Relaxed structures: I41/amd YSi2(101) on Cmcm HfGe2(001)

1 cell of YSi2(101) on 1 of HfGe2(001), with [010] along [100]; the film is strained by −1.2% and −4.4% in the plane and +3.5% along its normal. The learned potential PET-MAD placed the film on the substrate, for up to three pairs of terminations. DFT then relaxed up to 6 Å on each side of the interface, with the rest of the substrate held and the rest of the film rigid, and the same atoms of each slab alone.

The interface (14 Ge, 7 Hf, 16 Si and 8 Y atoms), relaxed in r2SCAN+rVV10:
45
Lattice="3.7797 0 0 1.8899 7.4689 0 0 0 40.96" pbc="T T F"
Ge 3.784 6.939 6.511
Ge 1.897 3.709 6.633
Hf 3.781 1.534 6.859
Ge 3.785 3.776 8.427
Hf 1.892 5.936 8.469
Ge 1.89 0.824 8.643
Ge 1.893 3.758 10.415
Ge 3.781 6.529 10.447
Hf 3.78 1.617 10.467
Ge 1.89 0.885 12.31
Ge 3.78 3.739 12.31
Hf 1.89 5.888 12.31
Hf 3.783 1.591 14.142
Ge 3.782 6.541 14.166
Ge 1.891 3.746 14.263
Ge 1.89 0.855 15.947
Hf 1.891 5.923 16.048
Ge 3.775 3.792 16.237
Hf 3.777 1.513 17.688
Ge 3.777 6.656 17.966
Ge 1.907 3.627 18.305
Si 1.879 1.19 19.522
Y 1.884 6.146 20.113
Y 3.777 2.674 21.136
Si 1.889 0.359 21.702
Si 3.775 5.548 22.314
Si 1.883 4.293 22.777
Si 1.872 2.002 23.355
Y 1.871 7.219 24.015
Y 3.764 3.738 24.996
Si 1.864 1.431 25.632
Si 3.755 6.629 26.278
Si 1.866 5.34 26.661
Si 1.863 3.069 27.308
Y 3.755 0.761 27.953
Y 3.755 4.758 28.937
Si 1.865 2.475 29.572
Si 1.865 0.198 30.222
Si 1.866 6.379 30.591
Si 1.861 4.115 31.258
Y 3.753 1.886 31.814
Y 3.753 5.909 32.887
Si 1.86 3.685 33.559
Si 1.863 1.399 34.135
Si 3.751 0.161 34.485

The slab of Cmcm HfGe2(001) alone (14 Ge and 7 Hf atoms), relaxed in r2SCAN+rVV10:
21
Lattice="3.7797 0 0 1.8899 7.4689 0 0 0 25.6" pbc="T T F"
Ge 3.784 6.939 6.996
Ge 1.897 3.709 7.118
Hf 3.781 1.534 7.344
Ge 3.785 3.776 8.913
Hf 1.892 5.936 8.955
Ge 1.89 0.824 9.129
Ge 1.893 3.758 10.9
Ge 3.781 6.529 10.932
Hf 3.78 1.617 10.953
Ge 1.89 0.885 12.795
Ge 3.78 3.739 12.795
Hf 1.89 5.888 12.795
Hf 3.785 1.589 14.626
Ge 1.889 3.762 14.689
Ge 3.78 6.575 14.693
Ge 1.903 0.903 16.457
Hf 1.888 5.931 16.636
Ge 3.785 3.754 16.666
Hf 3.803 1.493 18.248
Ge 1.885 3.702 18.447
Ge 3.8 6.938 18.519

The strained slab of I41/amd YSi2(101) alone (16 Si and 8 Y atoms), relaxed in r2SCAN+rVV10:
24
Lattice="3.7797 0 0 1.8899 7.4689 0 0 0 28" pbc="T T F"
Si 1.907 1.104 6.543
Y 1.902 6.479 7.18
Y 3.79 2.647 8.219
Si 1.902 0.486 8.783
Si 3.795 5.639 9.226
Si 1.907 4.397 9.729
Si 1.899 2.13 10.411
Y 1.89 7.264 11.023
Y 3.792 3.871 11.974
Si 1.892 1.491 12.639
Si 3.783 6.689 13.284
Si 1.894 5.399 13.668
Si 1.891 3.129 14.314
Y 3.783 0.821 14.96
Y 3.783 4.817 15.943
Si 1.893 2.535 16.579
Si 1.893 0.258 17.229
Si 1.894 6.438 17.598
Si 1.889 4.175 18.265
Y 3.781 1.946 18.821
Y 3.781 5.969 19.894
Si 1.888 3.745 20.565
Si 1.891 1.459 21.142
Si 3.779 0.221 21.491

The interface (14 Ge, 7 Hf, 16 Si and 8 Y atoms), relaxed in r2SCAN+rVV10:
45
Lattice="3.7797 0 0 1.8899 7.4689 0 0 0 40.96" pbc="T T F"
Ge 3.784 6.939 6.639
Ge 1.897 3.709 6.761
Hf 3.781 1.534 6.987
Ge 3.785 3.776 8.556
Hf 1.892 5.936 8.598
Ge 1.89 0.824 8.772
Ge 1.893 3.758 10.543
Hf 3.78 1.617 10.596
Ge 3.781 6.529 10.575
Ge 1.89 0.885 12.438
Ge 3.78 3.739 12.438
Hf 1.89 5.888 12.438
Hf 3.782 1.6 14.284
Ge 3.777 6.579 14.314
Ge 1.893 3.761 14.357
Ge 1.895 0.915 16.114
Ge 3.783 3.776 16.227
Hf 1.888 5.931 16.216
Hf 3.786 1.569 17.955
Ge 3.772 6.908 18.088
Ge 1.89 3.696 18.231
Si 3.786 3.699 20.023
Y 1.876 6.058 20.044
Si 3.756 1.451 20.766
Si 1.878 0.293 21.697
Si 3.752 5.37 22.163
Y 1.868 3.154 22.812
Y 1.861 7.105 23.945
Si 3.762 4.871 24.479
Si 3.756 2.571 25.045
Si 1.856 1.268 25.566
Si 3.743 6.467 26.212
Y 1.855 4.159 26.858
Y 3.745 0.686 27.841
Si 3.745 5.849 28.485
Si 3.745 3.579 29.131
Si 1.856 2.289 29.514
Si 1.853 0.027 30.13
Y 1.854 5.156 30.779
Y 3.742 1.746 31.805
Si 3.744 6.896 32.357
Si 3.746 4.528 33.044
Si 1.857 3.33 33.764
Si 1.85 0.989 34.133
Y 1.852 6.319 34.408

The strained slab of I41/amd YSi2(101) alone (16 Si and 8 Y atoms), relaxed in r2SCAN+rVV10:
24
Lattice="3.7797 0 0 1.8899 7.4689 0 0 0 28" pbc="T T F"
Y 1.912 6.058 6.921
Si 3.815 3.936 7.173
Si 3.797 1.619 7.633
Si 1.906 0.39 8.227
Si 3.781 5.513 8.964
Y 1.907 3.196 9.558
Y 1.898 7.218 10.543
Si 3.801 4.899 11.199
Si 3.781 2.625 11.803
Si 1.888 1.337 12.218
Si 3.775 6.536 12.864
Y 1.887 4.228 13.51
Y 3.777 0.755 14.493
Si 3.776 5.918 15.137
Si 3.777 3.648 15.783
Si 1.888 2.358 16.166
Si 1.885 0.096 16.782
Y 1.885 5.225 17.431
Y 3.773 1.815 18.457
Si 3.775 6.965 19.009
Si 3.778 4.597 19.696
Si 1.888 3.399 20.416
Si 1.881 1.058 20.785
Y 1.884 6.388 21.06

The interface (14 Ge, 7 Hf, 16 Si and 8 Y atoms), relaxed in r2SCAN+rVV10:
45
Lattice="3.7797 0 0 1.8899 7.4689 0 0 0 43.2" pbc="T T F"
Ge 3.784 6.939 7.586
Ge 1.897 3.709 7.708
Hf 3.781 1.534 7.934
Ge 3.785 3.776 9.503
Hf 1.892 5.936 9.545
Ge 1.89 0.824 9.719
Hf 3.78 1.617 11.543
Ge 1.893 3.758 11.49
Ge 3.781 6.529 11.522
Ge 1.89 0.885 13.385
Ge 3.78 3.739 13.385
Hf 1.89 5.888 13.385
Hf 3.78 1.598 15.242
Ge 1.891 3.758 15.258
Ge 3.776 6.577 15.284
Ge 1.889 0.885 17.093
Ge 3.778 3.763 17.125
Hf 1.877 5.91 17.205
Hf 3.772 1.549 18.936
Ge 1.888 3.555 18.928
Ge 3.776 6.848 19.144
Si 1.872 5.394 20.488
Si 3.767 3.847 20.957
Si 3.772 1.659 21.672
Y 3.76 6.953 22.126
Y 1.873 3.342 23.38
Si 3.772 1.137 23.936
Si 1.873 6.313 24.407
Si 3.759 5.06 24.92
Si 3.748 2.772 25.581
Y 1.858 0.445 26.206
Y 1.858 4.441 27.189
Si 3.747 2.136 27.833
Si 1.858 7.334 28.478
Si 3.749 6.044 28.862
Si 3.746 3.774 29.508
Y 1.858 1.466 30.154
Y 1.856 5.504 31.106
Si 3.746 3.187 31.755
Si 3.748 0.94 32.444
Si 3.748 7.117 32.76
Si 3.744 4.836 33.391
Y 1.855 2.618 34.039
Y 1.853 6.433 34.907
Si 3.743 4.294 35.639

The strained slab of I41/amd YSi2(101) alone (16 Si and 8 Y atoms), relaxed in r2SCAN+rVV10:
24
Lattice="3.7797 0 0 1.8899 7.4689 0 0 0 28" pbc="T T F"
Si 1.895 5.078 6.546
Si 3.788 3.802 6.794
Si 3.764 1.557 7.425
Y 3.77 6.833 8.114
Y 1.883 3.336 9.196
Si 3.785 1.127 9.735
Si 1.884 6.321 10.348
Si 3.762 5.043 10.766
Si 3.767 2.755 11.42
Y 1.874 0.488 12.057
Y 1.875 4.485 13.041
Si 3.764 2.179 13.684
Si 1.874 7.377 14.33
Si 3.765 6.087 14.713
Si 3.762 3.817 15.36
Y 1.874 1.509 16.005
Y 1.872 5.547 16.957
Si 3.763 3.23 17.606
Si 3.764 0.983 18.296
Si 3.764 7.16 18.611
Si 3.76 4.879 19.242
Y 1.871 2.661 19.89
Y 1.87 6.476 20.758
Si 3.759 4.338 21.49
